Relaxed crystal structures

AgGaS2 (I-42d), relaxed in PBE:
{"group": "I-42d", "cell": {"a": 5.775, "c": 10.622}, "sites": [["Ag", "4a", 0, 0, 0], ["Ga", "4b", 0, 0, 0.5], ["S", "8d", 0.2862, 0.25, 0.125]]}

Ag3VS4 (P-43m), relaxed in PBE:
{"group": "P-43m", "cell": {"a": 6.021}, "sites": [["V", "1a", 0, 0, 0], ["Ag", "3d", 0.5, 0, 0], ["S", "4e", 0.2153, 0.2153, 0.2153]]}

AgRhS2 (R-3m), relaxed in PBE:
{"group": "R-3m", "cell": {"a": 3.571, "c": 21.422}, "sites": [["Ag", "3a", 0, 0, 0], ["Rh", "3b", 0, 0, 0.5], ["S", "6c", 0, 0, 0.1115]]}

AgNbS2 (P63/mmc), relaxed in PBE:
{"group": "P6_3/mmc", "cell": {"a": 3.356, "c": 15.827}, "sites": [["Ag", "2a", 0, 0, 0], ["Nb", "2c", "1/3", "2/3", 0.25], ["S", "4e", 0, 0, 0.1522]]}
